Relaxed structures from a DFT study of hexafluorobutadiene adsorbed on TiN(111), with a full layer of O in the places of the next N, and H on one O in three

They can include metastable forms and reference structures, such as a clean host or a free molecule. Learned potentials proposed many of the starting structures, and made any amorphous part.

A slab (C4F6H4N36O24Ti48), relaxed in r2SCAN+rVV10 with the first 48 atoms held:
122
Lattice="10.3475 0 0 -5.1737 8.9612 0 0 0 31" pbc="T T F"
O 1.725 0 5
O 6.898 0 5
O -0.862 1.494 5
O 4.311 1.494 5
O 1.725 2.987 5
O 6.898 2.987 5
O -0.862 4.481 5
O 4.311 4.481 5
O -3.449 5.974 5
O 1.725 5.974 5
O -0.862 7.468 5
O 4.311 7.468 5
Ti 3.449 0 5.95
Ti 8.623 0 5.95
Ti 0.862 1.494 5.95
Ti 6.036 1.494 5.95
Ti -1.725 2.987 5.95
Ti 3.449 2.987 5.95
Ti 0.862 4.481 5.95
Ti 6.036 4.481 5.95
Ti -1.725 5.974 5.95
Ti 3.449 5.974 5.95
Ti -4.311 7.468 5.95
Ti 0.862 7.468 5.95
N 0 0 7.17
N 5.174 0 7.17
N 2.587 1.494 7.17
N 7.761 1.494 7.17
N 0 2.987 7.17
N 5.174 2.987 7.17
N -2.587 4.481 7.17
N 2.587 4.481 7.17
N 0 5.974 7.17
N 5.174 5.974 7.17
N -2.587 7.468 7.17
N 2.587 7.468 7.17
Ti 1.725 0 8.389
Ti 6.898 0 8.389
Ti -0.862 1.494 8.389
Ti 4.311 1.494 8.389
Ti 1.725 2.987 8.389
Ti 6.898 2.987 8.389
Ti -0.862 4.481 8.389
Ti 4.311 4.481 8.389
Ti -3.449 5.974 8.389
Ti 1.725 5.974 8.389
Ti -0.862 7.468 8.389
Ti 4.311 7.468 8.389
N 0.86 1.497 9.615
N 6.034 1.497 9.616
N -1.721 2.988 9.616
N 3.453 2.988 9.616
N 0.86 4.477 9.613
N 6.034 4.477 9.613
N -1.726 5.978 9.616
N 3.448 5.979 9.616
N -4.307 7.468 9.616
N 0.867 7.468 9.616
N -1.727 8.957 9.614
N 3.447 8.958 9.614
Ti 2.587 1.492 10.837
Ti 7.759 1.493 10.838
Ti 2.584 4.481 10.837
Ti 7.758 4.48 10.839
Ti -0.001 5.974 10.84
Ti 5.174 5.974 10.838
Ti -0.001 8.96 10.839
Ti 5.173 8.96 10.839
Ti 0.001 2.989 10.856
Ti 5.175 2.989 10.856
Ti -2.585 7.469 10.858
Ti 2.588 7.47 10.857
N -0.857 1.5 12.067
N 4.315 1.501 12.066
N 1.71 2.987 12.068
N 6.884 2.988 12.068
N -0.855 4.47 12.069
N 4.317 4.471 12.068
N -3.444 5.982 12.07
N 1.73 5.982 12.069
N -0.875 7.467 12.071
N 4.299 7.468 12.071
N -3.443 8.949 12.07
N 1.73 8.951 12.071
Ti 6.074 1.43 13.247
Ti 3.369 2.986 13.244
Ti 8.545 2.987 13.243
Ti 3.488 0.07 13.257
Ti 8.665 0.07 13.26
Ti 0.903 1.424 13.25
Ti 6.077 4.549 13.259
Ti 0.905 4.551 13.26
Ti -1.684 5.904 13.253
Ti 3.489 5.906 13.253
Ti 0.783 7.465 13.251
Ti 5.955 7.466 13.253
O 2.586 1.491 14.269
O 7.759 1.493 14.27
O 2.586 4.476 14.27
O 7.76 4.471 14.278
O -0.002 5.969 14.273
O 5.172 5.969 14.273
O -0.001 8.958 14.272
O 5.172 8.959 14.271
O 0 2.983 14.376
O 5.159 2.989 14.38
O -2.587 7.464 14.388
O 2.587 7.467 14.388
H -0.014 2.968 15.339
H 5.083 3.036 15.341
H -2.594 7.46 15.351
H 2.599 7.464 15.351
F 0.687 7.848 16.882
C 5.737 0.191 16.983
F 8.012 0.414 17.001
F 4.487 0.572 17.025
C 6.801 0.997 17.053
F -1.255 2.892 17.061
C 7.833 3.268 17.15
C 6.794 2.43 17.159
F 5.567 2.999 17.243
F 7.71 4.565 17.265

A slab (C4F6H4N36O24Ti48), relaxed in r2SCAN+rVV10 with the first 48 atoms held:
122
Lattice="10.3475 0 0 -5.1737 8.9612 0 0 0 31" pbc="T T F"
O 1.725 0 5
O 6.898 0 5
O -0.862 1.494 5
O 4.311 1.494 5
O 1.725 2.987 5
O 6.898 2.987 5
O -0.862 4.481 5
O 4.311 4.481 5
O -3.449 5.974 5
O 1.725 5.974 5
O -0.862 7.468 5
O 4.311 7.468 5
Ti 3.449 0 5.95
Ti 8.623 0 5.95
Ti 0.862 1.494 5.95
Ti 6.036 1.494 5.95
Ti -1.725 2.987 5.95
Ti 3.449 2.987 5.95
Ti 0.862 4.481 5.95
Ti 6.036 4.481 5.95
Ti -1.725 5.974 5.95
Ti 3.449 5.974 5.95
Ti -4.311 7.468 5.95
Ti 0.862 7.468 5.95
N 0 0 7.17
N 5.174 0 7.17
N 2.587 1.494 7.17
N 7.761 1.494 7.17
N 0 2.987 7.17
N 5.174 2.987 7.17
N -2.587 4.481 7.17
N 2.587 4.481 7.17
N 0 5.974 7.17
N 5.174 5.974 7.17
N -2.587 7.468 7.17
N 2.587 7.468 7.17
Ti 1.725 0 8.389
Ti 6.898 0 8.389
Ti -0.862 1.494 8.389
Ti 4.311 1.494 8.389
Ti 1.725 2.987 8.389
Ti 6.898 2.987 8.389
Ti -0.862 4.481 8.389
Ti 4.311 4.481 8.389
Ti -3.449 5.974 8.389
Ti 1.725 5.974 8.389
Ti -0.862 7.468 8.389
Ti 4.311 7.468 8.389
N 0.861 1.497 9.615
N 6.034 1.497 9.617
N -1.721 2.987 9.616
N 3.454 2.988 9.616
N 0.86 4.477 9.613
N 6.034 4.477 9.614
N -1.726 5.978 9.616
N 3.448 5.979 9.616
N -4.307 7.469 9.616
N 0.867 7.468 9.616
N -1.726 8.957 9.613
N 3.447 8.958 9.614
Ti 5.174 -0.001 10.84
Ti 10.346 -0.001 10.838
Ti 2.588 1.492 10.836
Ti 7.761 1.492 10.839
Ti -2.586 4.479 10.838
Ti 2.587 4.481 10.837
Ti 0 5.973 10.839
Ti 5.174 5.974 10.839
Ti 0.001 2.989 10.856
Ti 5.175 2.99 10.856
Ti -2.586 7.47 10.857
Ti 2.587 7.471 10.858
N -0.859 1.502 12.068
N 4.316 1.501 12.069
N 1.713 2.987 12.066
N 6.887 2.987 12.07
N -0.855 4.469 12.068
N 4.317 4.47 12.069
N -3.446 5.983 12.067
N 1.729 5.983 12.069
N -0.875 7.469 12.069
N 4.298 7.469 12.071
N -3.442 8.948 12.069
N 1.732 8.951 12.071
Ti 0.902 1.424 13.243
Ti -1.688 5.907 13.242
Ti 0.782 7.471 13.25
Ti 3.489 0.071 13.262
Ti 8.663 0.072 13.261
Ti 6.075 1.425 13.25
Ti 3.368 2.987 13.251
Ti 8.547 2.988 13.251
Ti 0.903 4.55 13.255
Ti 6.075 4.553 13.257
Ti 3.488 5.904 13.252
Ti 5.955 7.469 13.253
O 10.346 0 14.271
O 2.584 1.492 14.27
O 7.757 1.497 14.28
O 2.583 4.477 14.271
O 7.758 4.476 14.27
O -0.004 5.971 14.27
O 5.172 5.971 14.271
O -0.002 8.959 14.273
O 0.012 2.981 14.379
O 5.168 2.986 14.377
O -2.591 7.462 14.386
O 2.583 7.466 14.388
H 0.091 2.923 15.339
H 5.175 2.989 15.34
H -2.605 7.451 15.35
H 2.582 7.46 15.351
F -0.758 7.065 16.895
F 6.461 2.969 17.042
F 0.655 5.41 17.017
F -2.874 5.483 17.02
C -0.604 5.763 16.985
C 7.729 2.631 17.135
C -1.649 4.931 17.057
F -0.361 2.962 17.243
C -1.603 3.498 17.153
F 7.891 1.339 17.254

A slab (C4F6H4N36O24Ti48), relaxed in r2SCAN+rVV10 with the first 48 atoms held:
122
Lattice="10.3475 0 0 -5.1737 8.9612 0 0 0 31" pbc="T T F"
O 1.725 0 5
O 6.898 0 5
O -0.862 1.494 5
O 4.311 1.494 5
O 1.725 2.987 5
O 6.898 2.987 5
O -0.862 4.481 5
O 4.311 4.481 5
O -3.449 5.974 5
O 1.725 5.974 5
O -0.862 7.468 5
O 4.311 7.468 5
Ti 3.449 0 5.95
Ti 8.623 0 5.95
Ti 0.862 1.494 5.95
Ti 6.036 1.494 5.95
Ti -1.725 2.987 5.95
Ti 3.449 2.987 5.95
Ti 0.862 4.481 5.95
Ti 6.036 4.481 5.95
Ti -1.725 5.974 5.95
Ti 3.449 5.974 5.95
Ti -4.311 7.468 5.95
Ti 0.862 7.468 5.95
N 0 0 7.17
N 5.174 0 7.17
N 2.587 1.494 7.17
N 7.761 1.494 7.17
N 0 2.987 7.17
N 5.174 2.987 7.17
N -2.587 4.481 7.17
N 2.587 4.481 7.17
N 0 5.974 7.17
N 5.174 5.974 7.17
N -2.587 7.468 7.17
N 2.587 7.468 7.17
Ti 1.725 0 8.389
Ti 6.898 0 8.389
Ti -0.862 1.494 8.389
Ti 4.311 1.494 8.389
Ti 1.725 2.987 8.389
Ti 6.898 2.987 8.389
Ti -0.862 4.481 8.389
Ti 4.311 4.481 8.389
Ti -3.449 5.974 8.389
Ti 1.725 5.974 8.389
Ti -0.862 7.468 8.389
Ti 4.311 7.468 8.389
N 0.861 1.497 9.616
N 6.034 1.498 9.616
N -1.72 2.988 9.616
N 3.453 2.987 9.616
N 0.861 4.477 9.613
N 6.034 4.477 9.614
N -1.726 5.978 9.615
N 3.447 5.978 9.616
N -4.307 7.468 9.615
N 0.867 7.469 9.616
N -1.726 8.958 9.613
N 3.447 8.958 9.614
Ti 5.174 0.001 10.838
Ti 2.587 1.492 10.839
Ti 7.76 1.493 10.839
Ti 2.586 4.479 10.84
Ti 7.759 4.48 10.838
Ti 0.001 5.972 10.836
Ti 5.173 5.972 10.838
Ti -5.173 8.96 10.838
Ti 0.001 2.989 10.857
Ti 5.173 2.99 10.858
Ti -2.586 7.47 10.856
Ti 2.588 7.47 10.856
N -0.859 1.502 12.067
N 4.316 1.503 12.07
N 1.712 2.988 12.07
N 6.885 2.987 12.071
N -0.855 4.467 12.069
N 4.317 4.469 12.071
N -3.446 5.982 12.067
N 1.728 5.982 12.069
N -0.874 7.468 12.067
N 4.3 7.468 12.069
N -3.442 8.95 12.068
N 1.73 8.951 12.07
Ti 0.9 1.426 13.242
Ti -1.685 5.905 13.242
Ti 3.487 5.905 13.249
Ti 5.961 7.468 13.248
Ti 3.488 0.07 13.258
Ti 8.662 0.072 13.257
Ti 6.074 1.424 13.253
Ti 3.368 2.988 13.253
Ti 8.542 2.989 13.254
Ti 0.902 4.552 13.261
Ti 6.077 4.551 13.258
Ti 0.781 7.468 13.252
O 2.579 1.489 14.275
O 7.759 1.49 14.27
O 2.585 4.478 14.274
O 7.758 4.481 14.271
O -0.003 5.972 14.269
O 5.169 5.974 14.277
O -0.004 8.958 14.271
O 5.171 8.954 14.266
O -0.004 2.982 14.384
O 5.171 2.986 14.388
O -2.575 7.461 14.377
O 2.584 7.469 14.379
H 0.005 2.974 15.347
H -2.491 7.397 15.337
H 2.594 7.466 15.342
H 5.171 2.987 15.351
F 1.379 2.226 17
F 3.846 6.792 16.993
C 0.7 0.008 17.098
F 9.774 0.428 17.076
F 2.946 0.711 17.083
C 1.658 0.939 17.054
F 5.435 5.309 17.114
C 5.14 6.583 17.07
C -4.283 7.545 17.138
F -2.993 7.133 17.2

A slab (C4F6H4N36O24Ti48), relaxed in r2SCAN+rVV10 with the first 48 atoms held:
122
Lattice="10.3475 0 0 -5.1737 8.9612 0 0 0 31" pbc="T T F"
O 1.725 0 5
O 6.898 0 5
O -0.862 1.494 5
O 4.311 1.494 5
O 1.725 2.987 5
O 6.898 2.987 5
O -0.862 4.481 5
O 4.311 4.481 5
O -3.449 5.974 5
O 1.725 5.974 5
O -0.862 7.468 5
O 4.311 7.468 5
Ti 3.449 0 5.95
Ti 8.623 0 5.95
Ti 0.862 1.494 5.95
Ti 6.036 1.494 5.95
Ti -1.725 2.987 5.95
Ti 3.449 2.987 5.95
Ti 0.862 4.481 5.95
Ti 6.036 4.481 5.95
Ti -1.725 5.974 5.95
Ti 3.449 5.974 5.95
Ti -4.311 7.468 5.95
Ti 0.862 7.468 5.95
N 0 0 7.17
N 5.174 0 7.17
N 2.587 1.494 7.17
N 7.761 1.494 7.17
N 0 2.987 7.17
N 5.174 2.987 7.17
N -2.587 4.481 7.17
N 2.587 4.481 7.17
N 0 5.974 7.17
N 5.174 5.974 7.17
N -2.587 7.468 7.17
N 2.587 7.468 7.17
Ti 1.725 0 8.389
Ti 6.898 0 8.389
Ti -0.862 1.494 8.389
Ti 4.311 1.494 8.389
Ti 1.725 2.987 8.389
Ti 6.898 2.987 8.389
Ti -0.862 4.481 8.389
Ti 4.311 4.481 8.389
Ti -3.449 5.974 8.389
Ti 1.725 5.974 8.389
Ti -0.862 7.468 8.389
Ti 4.311 7.468 8.389
N 0.86 1.498 9.616
N 6.035 1.498 9.615
N -1.721 2.988 9.616
N 3.453 2.988 9.615
N 0.86 4.477 9.614
N 6.034 4.477 9.613
N -1.726 5.978 9.616
N 3.447 5.978 9.616
N -4.307 7.469 9.616
N 0.867 7.468 9.616
N -1.726 8.958 9.613
N 3.447 8.958 9.614
Ti -0.001 0 10.838
Ti 5.176 0 10.837
Ti 2.585 1.493 10.837
Ti 7.76 1.493 10.84
Ti -2.587 4.481 10.839
Ti 2.586 4.48 10.838
Ti -0.001 5.972 10.838
Ti 5.173 5.974 10.838
Ti 0 2.989 10.858
Ti 5.175 2.989 10.855
Ti -2.586 7.47 10.856
Ti 2.588 7.47 10.857
N -0.859 1.502 12.07
N 4.317 1.503 12.067
N 1.711 2.988 12.07
N 6.886 2.986 12.069
N -0.857 4.47 12.072
N 4.316 4.47 12.068
N -3.443 5.983 12.067
N 1.729 5.982 12.069
N -0.874 7.467 12.068
N 4.299 7.468 12.07
N 1.731 8.95 12.07
N -3.443 8.951 12.068
Ti 0.903 1.426 13.25
Ti 6.074 4.549 13.249
Ti 5.961 7.467 13.246
Ti 3.489 0.071 13.252
Ti 8.66 0.071 13.258
Ti 6.076 1.423 13.253
Ti 3.368 2.987 13.251
Ti 8.541 2.988 13.253
Ti 0.901 4.552 13.26
Ti -1.686 5.906 13.252
Ti 3.489 5.904 13.252
Ti 0.783 7.469 13.253
O 2.585 1.49 14.269
O 7.757 1.492 14.273
O 2.585 4.477 14.271
O 7.752 4.48 14.277
O -0.003 5.972 14.273
O 5.173 5.97 14.269
O -0.004 8.958 14.27
O 5.171 8.958 14.271
O -0.003 2.983 14.388
O 5.17 2.983 14.376
O -2.579 7.473 14.38
O 2.586 7.461 14.387
H 5.164 2.993 15.339
H -2.506 7.502 15.342
H -0.003 2.98 15.351
H 2.579 7.437 15.351
F 3.846 8.925 16.878
F 0.82 0.299 17.032
F 4.078 6.296 16.988
C 5.192 7.047 17.047
C 5.034 8.373 16.982
F 5.673 4.112 17.069
C 6.632 5.01 17.155
C 6.433 6.33 17.158
F -2.806 7.104 17.242
F -2.534 4.463 17.274

A slab (C4F6H4N36O24Ti48), relaxed in r2SCAN+rVV10 with the first 48 atoms held:
122
Lattice="10.3475 0 0 -5.1737 8.9612 0 0 0 31" pbc="T T F"
O 1.725 0 5
O 6.898 0 5
O -0.862 1.494 5
O 4.311 1.494 5
O 1.725 2.987 5
O 6.898 2.987 5
O -0.862 4.481 5
O 4.311 4.481 5
O -3.449 5.974 5
O 1.725 5.974 5
O -0.862 7.468 5
O 4.311 7.468 5
Ti 3.449 0 5.95
Ti 8.623 0 5.95
Ti 0.862 1.494 5.95
Ti 6.036 1.494 5.95
Ti -1.725 2.987 5.95
Ti 3.449 2.987 5.95
Ti 0.862 4.481 5.95
Ti 6.036 4.481 5.95
Ti -1.725 5.974 5.95
Ti 3.449 5.974 5.95
Ti -4.311 7.468 5.95
Ti 0.862 7.468 5.95
N 0 0 7.17
N 5.174 0 7.17
N 2.587 1.494 7.17
N 7.761 1.494 7.17
N 0 2.987 7.17
N 5.174 2.987 7.17
N -2.587 4.481 7.17
N 2.587 4.481 7.17
N 0 5.974 7.17
N 5.174 5.974 7.17
N -2.587 7.468 7.17
N 2.587 7.468 7.17
Ti 1.725 0 8.389
Ti 6.898 0 8.389
Ti -0.862 1.494 8.389
Ti 4.311 1.494 8.389
Ti 1.725 2.987 8.389
Ti 6.898 2.987 8.389
Ti -0.862 4.481 8.389
Ti 4.311 4.481 8.389
Ti -3.449 5.974 8.389
Ti 1.725 5.974 8.389
Ti -0.862 7.468 8.389
Ti 4.311 7.468 8.389
N 8.628 0.001 9.614
N 0.866 1.496 9.618
N 6.037 1.498 9.618
N -1.721 2.989 9.612
N 3.447 2.985 9.618
N 0.859 4.483 9.61
N 6.03 4.475 9.616
N -1.727 5.977 9.618
N 3.446 5.979 9.617
N -4.308 7.463 9.614
N 0.869 7.473 9.614
N -1.727 8.958 9.617
Ti 2.597 1.486 10.836
Ti 7.762 1.494 10.836
Ti 2.586 4.478 10.838
Ti 7.75 4.479 10.826
Ti 0.003 5.986 10.829
Ti 5.172 5.97 10.846
Ti 2.594 7.482 10.839
Ti -5.154 8.955 10.845
Ti 5.168 0.008 10.855
Ti 0.007 2.99 10.852
Ti 5.154 2.983 10.851
Ti -2.588 7.476 10.864
N 1.729 0.005 12.087
N 4.315 1.502 12.079
N 9.475 1.506 12.052
N 1.723 2.988 12.066
N 6.901 2.988 12.076
N -0.86 4.469 12.061
N 4.324 4.474 12.056
N -3.444 5.988 12.068
N 1.722 5.968 12.07
N -0.872 7.463 12.058
N 4.295 7.467 12.067
N 1.73 8.945 12.067
Ti 3.505 0.002 13.217
Ti 6.077 1.428 13.25
Ti 0.796 1.479 13.236
Ti 3.423 3.046 13.209
Ti -1.691 5.907 13.24
Ti 3.479 5.909 13.247
Ti 8.656 0.059 13.251
Ti 8.617 2.99 13.339
Ti 0.864 4.489 13.323
Ti 6.082 4.549 13.256
Ti 0.785 7.465 13.252
Ti 5.953 7.47 13.255
O 0.002 2.985 14.246
O 10.338 0 14.268
O 7.762 1.496 14.266
O 2.571 4.482 14.259
O 7.757 4.472 14.261
O 0.005 5.965 14.258
O 5.168 5.969 14.261
O 0.011 8.951 14.253
O 5.179 2.994 14.386
O -2.586 7.452 14.384
O 2.582 7.463 14.385
O 2.583 1.523 14.54
H -2.595 7.448 15.348
H 2.573 7.446 15.349
H 5.179 2.995 15.351
C 2.607 1.494 15.91
F 1.844 0.45 16.343
F 3.875 1.22 16.321
H -0.26 1.46 16.305
C 2.186 2.757 16.617
F -1.317 3.076 16.835
F 3.205 3.606 16.786
C -0.269 2.245 17.059
C 0.987 3.065 17.104
F 0.839 4.225 17.738
F -0.47 1.678 18.29

A slab (C4F6H4N36O24Ti48), relaxed in r2SCAN+rVV10 with the first 48 atoms held:
122
Lattice="10.3475 0 0 -5.1737 8.9612 0 0 0 31" pbc="T T F"
O 1.725 0 5
O 6.898 0 5
O -0.862 1.494 5
O 4.311 1.494 5
O 1.725 2.987 5
O 6.898 2.987 5
O -0.862 4.481 5
O 4.311 4.481 5
O -3.449 5.974 5
O 1.725 5.974 5
O -0.862 7.468 5
O 4.311 7.468 5
Ti 3.449 0 5.95
Ti 8.623 0 5.95
Ti 0.862 1.494 5.95
Ti 6.036 1.494 5.95
Ti -1.725 2.987 5.95
Ti 3.449 2.987 5.95
Ti 0.862 4.481 5.95
Ti 6.036 4.481 5.95
Ti -1.725 5.974 5.95
Ti 3.449 5.974 5.95
Ti -4.311 7.468 5.95
Ti 0.862 7.468 5.95
N 0 0 7.17
N 5.174 0 7.17
N 2.587 1.494 7.17
N 7.761 1.494 7.17
N 0 2.987 7.17
N 5.174 2.987 7.17
N -2.587 4.481 7.17
N 2.587 4.481 7.17
N 0 5.974 7.17
N 5.174 5.974 7.17
N -2.587 7.468 7.17
N 2.587 7.468 7.17
Ti 1.725 0 8.389
Ti 6.898 0 8.389
Ti -0.862 1.494 8.389
Ti 4.311 1.494 8.389
Ti 1.725 2.987 8.389
Ti 6.898 2.987 8.389
Ti -0.862 4.481 8.389
Ti 4.311 4.481 8.389
Ti -3.449 5.974 8.389
Ti 1.725 5.974 8.389
Ti -0.862 7.468 8.389
Ti 4.311 7.468 8.389
N 0.865 1.494 9.612
N 6.037 1.496 9.613
N -1.717 2.987 9.613
N 3.457 2.988 9.612
N 0.863 4.48 9.613
N 6.038 4.481 9.613
N -1.727 5.976 9.613
N 3.446 5.977 9.612
N 0.859 7.469 9.613
N 6.034 7.468 9.613
N -1.727 8.959 9.611
N 3.446 8.959 9.61
Ti 5.172 0.008 10.826
Ti 10.343 0.006 10.823
Ti 2.591 1.5 10.837
Ti 7.764 1.499 10.84
Ti 0.016 2.984 10.834
Ti 5.188 2.991 10.838
Ti -2.582 4.471 10.833
Ti 2.591 4.472 10.835
Ti -0.004 5.967 10.822
Ti 5.168 5.969 10.819
Ti -2.595 7.469 10.84
Ti 2.576 7.47 10.839
N -0.863 1.494 12.066
N 4.31 1.492 12.07
N 1.707 2.991 12.062
N 6.881 2.989 12.064
N -0.864 4.485 12.069
N 4.312 4.479 12.067
N -3.442 5.982 12.059
N 1.73 5.983 12.056
N -0.859 7.466 12.067
N 4.319 7.468 12.064
N -3.441 8.952 12.058
N 1.733 8.953 12.06
Ti 0.893 1.439 13.234
Ti 6.071 1.435 13.243
Ti 3.375 2.989 13.243
Ti 8.551 2.99 13.242
Ti 6.073 4.549 13.246
Ti 3.459 0.016 13.32
Ti 8.633 0.019 13.309
Ti 0.903 4.548 13.251
Ti -1.71 5.98 13.338
Ti 3.468 5.964 13.298
Ti -4.316 7.479 13.314
Ti 0.857 7.481 13.296
O 2.589 1.488 14.249
O 7.767 1.491 14.25
O -2.58 4.482 14.241
O 2.59 4.482 14.243
O -0.004 5.972 14.246
O 5.169 5.975 14.245
O -2.589 7.466 14.243
O -0.007 8.959 14.25
O 5.167 8.957 14.248
O 2.588 7.463 14.26
O 0 2.99 14.366
O 5.174 2.991 14.381
H 0.032 2.923 15.331
H 5.171 3.002 15.346
H 2.747 7.202 15.899
H -3.588 8.24 16.551
F 6.854 5.708 16.732
F 0.655 1.702 16.767
F 2.912 6.975 16.798
C -4.314 7.829 17.238
C 6.02 6.506 17.374
C -0.105 1.079 17.673
C 5.148 8.73 17.915
F 5.223 5.802 18.135
F -0.905 1.921 18.284
F 4.35 8.25 18.874

A slab (C4F6H4N36O24Ti48), relaxed in rev-vdW-DF2 with the first 48 atoms held:
122
Lattice="10.362 0 0 -5.181 8.9737 0 0 0 31.0434" pbc="T T F"
O 1.727 0 5.007
O 6.908 0 5.007
O -0.863 1.496 5.007
O 4.317 1.496 5.007
O 1.727 2.991 5.007
O 6.908 2.991 5.007
O -0.863 4.487 5.007
O 4.317 4.487 5.007
O -3.454 5.982 5.007
O 1.727 5.982 5.007
O -0.863 7.479 5.007
O 4.317 7.479 5.007
Ti 3.454 0 5.958
Ti 8.635 0 5.958
Ti 0.863 1.496 5.958
Ti 6.045 1.496 5.958
Ti -1.727 2.991 5.958
Ti 3.454 2.991 5.958
Ti 0.863 4.487 5.958
Ti 6.045 4.487 5.958
Ti -1.727 5.982 5.958
Ti 3.454 5.982 5.958
Ti -4.317 7.479 5.958
Ti 0.863 7.479 5.958
N 0 0 7.18
N 5.181 0 7.18
N 2.591 1.496 7.18
N 7.772 1.496 7.18
N 0 2.991 7.18
N 5.181 2.991 7.18
N -2.591 4.487 7.18
N 2.591 4.487 7.18
N 0 5.982 7.18
N 5.181 5.982 7.18
N -2.591 7.479 7.18
N 2.591 7.479 7.18
Ti 1.727 0 8.401
Ti 6.908 0 8.401
Ti -0.863 1.496 8.401
Ti 4.317 1.496 8.401
Ti 1.727 2.991 8.401
Ti 6.908 2.991 8.401
Ti -0.863 4.487 8.401
Ti 4.317 4.487 8.401
Ti -3.454 5.982 8.401
Ti 1.727 5.982 8.401
Ti -0.863 7.479 8.401
Ti 4.317 7.479 8.401
N 0.862 1.5 9.629
N 6.042 1.499 9.629
N -1.723 2.992 9.629
N 3.458 2.992 9.629
N 0.861 4.484 9.627
N 6.042 4.484 9.627
N -1.728 5.987 9.629
N 3.453 5.987 9.629
N -4.312 7.479 9.629
N 0.868 7.479 9.63
N -1.729 8.97 9.627
N 3.452 8.97 9.627
Ti 0 -0.001 10.853
Ti 5.181 -0.001 10.854
Ti 2.591 1.495 10.852
Ti 7.771 1.495 10.852
Ti 0.001 2.993 10.871
Ti 5.182 2.993 10.87
Ti -2.591 4.487 10.853
Ti 2.589 4.488 10.851
Ti -0.001 5.983 10.854
Ti 5.181 5.984 10.852
Ti -2.588 7.48 10.873
Ti 2.592 7.481 10.872
N -0.858 1.503 12.081
N 4.322 1.504 12.082
N 1.713 2.992 12.083
N 6.895 2.992 12.082
N -0.856 4.477 12.083
N 4.324 4.478 12.082
N -3.448 5.991 12.084
N 1.732 5.991 12.084
N -0.876 7.478 12.086
N 4.305 7.479 12.085
N -3.447 8.962 12.085
N 1.733 8.964 12.085
Ti 3.495 0.071 13.276
Ti 8.677 0.071 13.276
Ti 0.905 1.427 13.268
Ti 6.082 1.431 13.264
Ti 3.375 2.991 13.263
Ti 8.558 2.991 13.259
Ti 0.906 4.557 13.277
Ti 6.085 4.556 13.273
Ti -1.687 5.913 13.27
Ti 3.494 5.915 13.268
Ti 0.785 7.477 13.269
Ti 5.965 7.477 13.27
O 5.183 -0.001 14.302
O 2.59 1.494 14.296
O 7.769 1.496 14.296
O 2.59 4.484 14.296
O 7.77 4.479 14.302
O -0.002 5.978 14.3
O 5.18 5.978 14.298
O 5.18 8.972 14.297
O 0 2.987 14.403
O 5.17 2.995 14.402
O -2.591 7.475 14.412
O 2.592 7.476 14.41
H -0.009 2.975 15.377
H 5.112 3.046 15.375
H -2.598 7.469 15.386
H 2.599 7.459 15.383
C 5.94 0.276 17.139
F 8.221 0.573 17.111
F 0.924 7.937 17.051
F 4.669 0.619 17.211
C 6.986 1.122 17.17
C 6.935 2.562 17.247
F -1.123 3.091 17.234
F 5.683 3.102 17.273
C 7.957 3.434 17.264
F -2.571 4.739 17.339
